Relaxed crystal structures

Ti8CN4 (P-4m2), relaxed in r2SCAN:
{"group": "P-4m2", "cell": {"a": 4.198, "c": 8.62}, "sites": [["Ti", "2e", 0, 0, 0.257], ["Ti", "2f", 0.5, 0.5, 0.2401], ["Ti", "2g", 0, 0.5, 0.0172], ["Ti", "2g", 0, 0.5, 0.4849], ["C", "1a", 0, 0, 0], ["N", "1b", 0.5, 0.5, 0], ["N", "1d", 0, 0, 0.5], ["N", "2g", 0, 0.5, 0.2493]]}

Ti6CN6 (R-3), relaxed in r2SCAN:
{"group": "R-3", "cell": {"a": 7.89, "c": 7.295}, "sites": [["Ti", "18f", 0.4257, 0.1499, 0.004], ["C", "3b", 0, 0, 0.5], ["N", "18f", 0.7514, 0.7995, 0.1717]]}

Ti5(CN2)N5 (Pmmm), relaxed in r2SCAN:
{"group": "Pmmm", "cell": {"a": 3.046, "b": 4.121, "c": 11.401}, "sites": [["Ti", "1a", 0, 0, 0], ["Ti", "2t", 0.5, 0.5, 0.1381], ["Ti", "2q", 0, 0, 0.265], ["N", "1e", 0, 0.5, 0], ["N", "2s", 0.5, 0, 0.1349], ["N", "2r", 0, 0.5, 0.2474], ["N", "2s", 0.5, 0, 0.3933], ["C", "1d", 0.5, 0, 0.5]]}

Ti4(CN2)N4 (Immm), relaxed in r2SCAN:
{"group": "Immm", "cell": {"a": 3.06, "b": 4.093, "c": 19.887}, "sites": [["C", "2a", 0, 0, 0], ["N", "4i", 0, 0, 0.0612], ["Ti", "4j", 0.5, 0, 0.1343], ["N", "4i", 0, 0, 0.3534], ["Ti", "4j", 0.5, 0, 0.2911], ["N", "4i", 0, 0, 0.2092]]}

Ti5(CN2)N4 (R-3m), relaxed in r2SCAN:
{"group": "R-3m", "cell": {"a": 3.017, "c": 44.117}, "sites": [["C", "3a", 0, 0, 0], ["Ti", "3b", 0, 0, 0.5], ["Ti", "6c", 0, 0, 0.2748], ["Ti", "6c", 0, 0, 0.1109], ["N", "6c", 0, 0, 0.0278], ["N", "6c", 0, 0, 0.417], ["N", "6c", 0, 0, 0.1942]]}

Ti5(CN2)N5 (P4/mmm), relaxed in r2SCAN:
{"group": "P4/mmm", "cell": {"a": 2.963, "c": 15.095}, "sites": [["Ti", "1a", 0, 0, 0], ["Ti", "2h", 0.5, 0.5, 0.1414], ["Ti", "2g", 0, 0, 0.2953], ["N", "1c", 0.5, 0.5, 0], ["N", "2g", 0, 0, 0.1424], ["N", "2h", 0.5, 0.5, 0.2775], ["N", "2g", 0, 0, 0.4199], ["C", "1b", 0, 0, 0.5]]}

Ti5(CN2)HeN5 (P4/mmm), no spin, relaxed in r2SCAN:
{"group": "P4/mmm", "cell": {"a": 2.988, "c": 15.033}, "sites": [["Ti", "1a", 0, 0, 0], ["Ti", "2h", 0.5, 0.5, 0.1415], ["Ti", "2g", 0, 0, 0.2946], ["N", "1c", 0.5, 0.5, 0], ["N", "2g", 0, 0, 0.1427], ["N", "2h", 0.5, 0.5, 0.2774], ["N", "2g", 0, 0, 0.4197], ["C", "1b", 0, 0, 0.5], ["He", "1d", 0.5, 0.5, 0.5]]}

Ti5(CN2)N5 (Pmmm), relaxed in r2SCAN:
{"group": "Pmmm", "cell": {"a": 3.095, "b": 4.128, "c": 12.172}, "sites": [["Ti", "1a", 0, 0, 0], ["Ti", "2t", 0.5, 0.5, 0.1311], ["Ti", "2q", 0, 0, 0.245], ["N", "1e", 0, 0.5, 0], ["N", "2s", 0.5, 0, 0.1285], ["N", "2r", 0, 0.5, 0.2291], ["N", "2q", 0, 0, 0.4005], ["C", "1c", 0, 0, 0.5]]}

Ti5Ta2C2N6 (P-1), relaxed in r2SCAN:
{"group": "P-1", "cell": {"a": 5.243, "b": 5.223, "c": 6.057, "alpha": 89.93, "beta": 73.14, "gamma": 79.92}, "sites": [["Ti", "2i", 0.4901, 0.7693, 0.1286], ["Ta", "2i", 0.0066, 0.5006, 0.2458], ["Ti", "2i", 0.523, 0.2481, 0.3665], ["Ti", "1b", 0, 0, 0.5], ["N", "2i", 0.7403, 0.3867, 0.0636], ["N", "2i", 0.2589, 0.1303, 0.1921], ["N", "2i", 0.7398, 0.8712, 0.3226], ["C", "2i", 0.2527, 0.627, 0.4355]]}

Ti5Ta2C2N6 (P1), relaxed in r2SCAN:
{"group": "P1", "cell": {"a": 5.234, "b": 5.243, "c": 6.027, "alpha": 89.95, "beta": 73.21, "gamma": 80.48}, "sites": [["Ta", "1a", 0, 0, 0.5], ["Ta", "1a", 0.0084, 0.5007, 0.2362], ["Ti", "1a", 0.9906, 0.5, 0.752], ["Ti", "1a", 0.5, 0.7691, 0.1188], ["Ti", "1a", 0.5038, 0.2346, 0.8658], ["Ti", "1a", 0.5199, 0.2537, 0.3603], ["Ti", "1a", 0.4785, 0.7435, 0.6312], ["N", "1a", 0.7401, 0.391, 0.0574], ["N", "1a", 0.2598, 0.6114, 0.9296], ["N", "1a", 0.2583, 0.1299, 0.1852], ["N", "1a", 0.7427, 0.8695, 0.8023], ["N", "1a", 0.7423, 0.8727, 0.3146], ["N", "1a", 0.2596, 0.128, 0.672], ["C", "1a", 0.2541, 0.6227, 0.4312], ["C", "1a", 0.7472, 0.3777, 0.5613]]}

Ti5Ta2C2N6 (C2/m), relaxed in r2SCAN:
{"group": "C2/m", "cell": {"a": 6.073, "b": 12.06, "c": 5.238, "beta": 125.52}, "sites": [["Ta", "4h", 0, 0.3745, 0.5], ["Ti", "4h", 0, 0.122, 0.5], ["Ti", "2b", 0, 0.5, 0], ["Ti", "4g", 0, 0.2417, 0], ["N", "8j", 0.2621, 0.1278, -0.001], ["N", "4i", 0.2561, 0, 0.5172], ["C", "4f", 0.25, 0.25, 0.5]]}
